Relaxed surfaces of Mg4GaRh3Pt (I4mm)

Miller indices refer to the conventional cell with roughly a = 3.1 Å, c = 29.1 Å. A slab's termination, or an adsorbate's site, needn't be the most stable one. Unless it was free, the lattice is the bulk crystal's, which may come from another functional.

A (001) slab (1 Ga, 4 Mg, 1 Pt and 3 Rh atoms), relaxed in r2SCAN with the first 6 atoms held:
9
Lattice="3.0756 0 0 0 3.0756 0 0 0 26.5943" pbc="T T F"
Mg 0 0 5.964
Rh 1.538 1.538 7.447
Ga 0 0 8.906
Rh 1.538 1.538 10.317
Mg 0 0 11.917
Pt 1.538 1.538 13.528
Mg 0 0 15.152
Rh 1.538 1.538 16.722
Mg 0 0 18.141

A (001) slab with H added as an adsorbate (4 Ga, 1 H, 16 Mg, 4 Pt and 12 Rh atoms), relaxed in r2SCAN with the first 24 atoms held:
37
Lattice="6.1512 0 0 0 6.1512 0 0 0 26.5943" pbc="T T F"
Mg 0 0 5.964
Mg 3.076 0 5.964
Mg 0 3.076 5.964
Mg 3.076 3.076 5.964
Rh 1.538 1.538 7.447
Rh 4.613 1.538 7.447
Rh 1.538 4.613 7.447
Rh 4.613 4.613 7.447
Ga 0 0 8.906
Ga 3.076 0 8.906
Ga 0 3.076 8.906
Ga 3.076 3.076 8.906
Rh 1.538 1.538 10.317
Rh 4.613 1.538 10.317
Rh 1.538 4.613 10.317
Rh 4.613 4.613 10.317
Mg 0 0 11.917
Mg 3.076 0 11.917
Mg 0 3.076 11.917
Mg 3.076 3.076 11.917
Pt 1.538 1.538 13.528
Pt 4.613 1.538 13.528
Pt 1.538 4.613 13.528
Pt 4.613 4.613 13.528
Mg 0 0 15.14
Mg 3.076 0 15.141
Mg 0 3.076 15.14
Mg 3.076 3.076 15.141
Rh 4.614 1.538 16.697
Rh 1.538 4.613 16.697
Rh 4.614 4.613 16.674
Rh 1.538 1.538 16.767
Mg 3.111 3.111 18.107
Mg 6.116 3.111 18.107
Mg 3.111 6.116 18.107
Mg 6.116 6.116 18.107
H 1.539 1.538 18.419

A (001) slab with H added as an adsorbate (4 Ga, 1 H, 16 Mg, 4 Pt and 12 Rh atoms), relaxed in r2SCAN with the first 24 atoms held:
37
Lattice="6.1512 0 0 0 6.1512 0 0 0 26.5943" pbc="T T F"
Mg 0 0 5.946
Mg 3.076 0 5.946
Mg 0 3.076 5.946
Mg 3.076 3.076 5.946
Rh 1.538 1.538 7.365
Rh 4.613 1.538 7.365
Rh 1.538 4.613 7.365
Rh 4.613 4.613 7.365
Mg 0 0 8.934
Mg 3.076 0 8.934
Mg 0 3.076 8.934
Mg 3.076 3.076 8.934
Pt 1.538 1.538 10.567
Pt 4.613 1.538 10.567
Pt 1.538 4.613 10.567
Pt 4.613 4.613 10.567
Mg 0 0 12.177
Mg 3.076 0 12.177
Mg 0 3.076 12.177
Mg 3.076 3.076 12.177
Rh 1.538 1.538 13.777
Rh 4.613 1.538 13.777
Rh 1.538 4.613 13.777
Rh 4.613 4.613 13.777
Ga 3.076 3.076 15.153
Ga 6.15 3.076 15.153
Ga 3.076 6.15 15.153
Ga 6.15 6.15 15.153
Rh 4.613 1.538 16.625
Rh 1.538 4.613 16.625
Rh 4.613 4.613 16.612
Rh 1.538 1.538 16.695
Mg 3.112 3.112 18.103
Mg 6.115 3.112 18.102
Mg 3.112 6.115 18.103
Mg 6.115 6.115 18.102
H 1.54 1.538 18.37

A (001) slab with CO added as an adsorbate (1 C, 4 Ga, 16 Mg, 1 O, 4 Pt and 12 Rh atoms), relaxed in r2SCAN with the first 24 atoms held:
38
Lattice="6.1512 0 0 0 6.1512 0 0 0 26.5943" pbc="T T F"
Mg 0 0 5.964
Mg 3.076 0 5.964
Mg 0 3.076 5.964
Mg 3.076 3.076 5.964
Rh 1.538 1.538 7.447
Rh 4.613 1.538 7.447
Rh 1.538 4.613 7.447
Rh 4.613 4.613 7.447
Ga 0 0 8.906
Ga 3.076 0 8.906
Ga 0 3.076 8.906
Ga 3.076 3.076 8.906
Rh 1.538 1.538 10.317
Rh 4.613 1.538 10.317
Rh 1.538 4.613 10.317
Rh 4.613 4.613 10.317
Mg 0 0 11.917
Mg 3.076 0 11.917
Mg 0 3.076 11.917
Mg 3.076 3.076 11.917
Pt 1.538 1.538 13.528
Pt 4.613 1.538 13.528
Pt 1.538 4.613 13.528
Pt 4.613 4.613 13.528
Mg 3.09 0.003 15.169
Mg 6.136 0.002 15.169
Mg 3.085 3.077 15.168
Mg 6.142 3.077 15.168
Rh 1.538 4.606 16.676
Rh 1.537 1.572 16.842
Rh 4.614 1.562 16.752
Rh 4.614 4.606 16.751
Mg 3.106 6.09 18.193
Mg 6.121 6.09 18.192
Mg 3.096 3.165 18.259
Mg 6.13 3.165 18.26
C 1.54 1.47 18.778
O 1.536 2.453 19.609

A (001) slab with CO added as an adsorbate (1 C, 4 Ga, 16 Mg, 1 O, 4 Pt and 12 Rh atoms), relaxed in r2SCAN with the first 24 atoms held:
38
Lattice="6.1512 0 0 0 6.1512 0 0 0 26.5943" pbc="T T F"
Mg 0 0 5.964
Mg 3.076 0 5.964
Mg 0 3.076 5.964
Mg 3.076 3.076 5.964
Rh 1.538 1.538 7.447
Rh 4.613 1.538 7.447
Rh 1.538 4.613 7.447
Rh 4.613 4.613 7.447
Ga 0 0 8.906
Ga 3.076 0 8.906
Ga 0 3.076 8.906
Ga 3.076 3.076 8.906
Rh 1.538 1.538 10.317
Rh 4.613 1.538 10.317
Rh 1.538 4.613 10.317
Rh 4.613 4.613 10.317
Mg 0 0 11.917
Mg 3.076 0 11.917
Mg 0 3.076 11.917
Mg 3.076 3.076 11.917
Pt 1.538 1.538 13.528
Pt 4.613 1.538 13.528
Pt 1.538 4.613 13.528
Pt 4.613 4.613 13.528
Mg 0.011 0.011 15.133
Mg 3.065 0.011 15.133
Mg 0.011 3.065 15.133
Mg 3.065 3.065 15.133
Rh 4.613 4.613 16.623
Rh 4.613 1.538 16.691
Rh 1.538 4.613 16.691
Rh 1.538 1.538 17.036
Mg 3.181 3.181 18.136
Mg 6.046 3.181 18.136
Mg 3.181 6.046 18.136
Mg 6.046 6.046 18.136
C 1.538 1.538 18.888
O 1.538 1.538 20.088
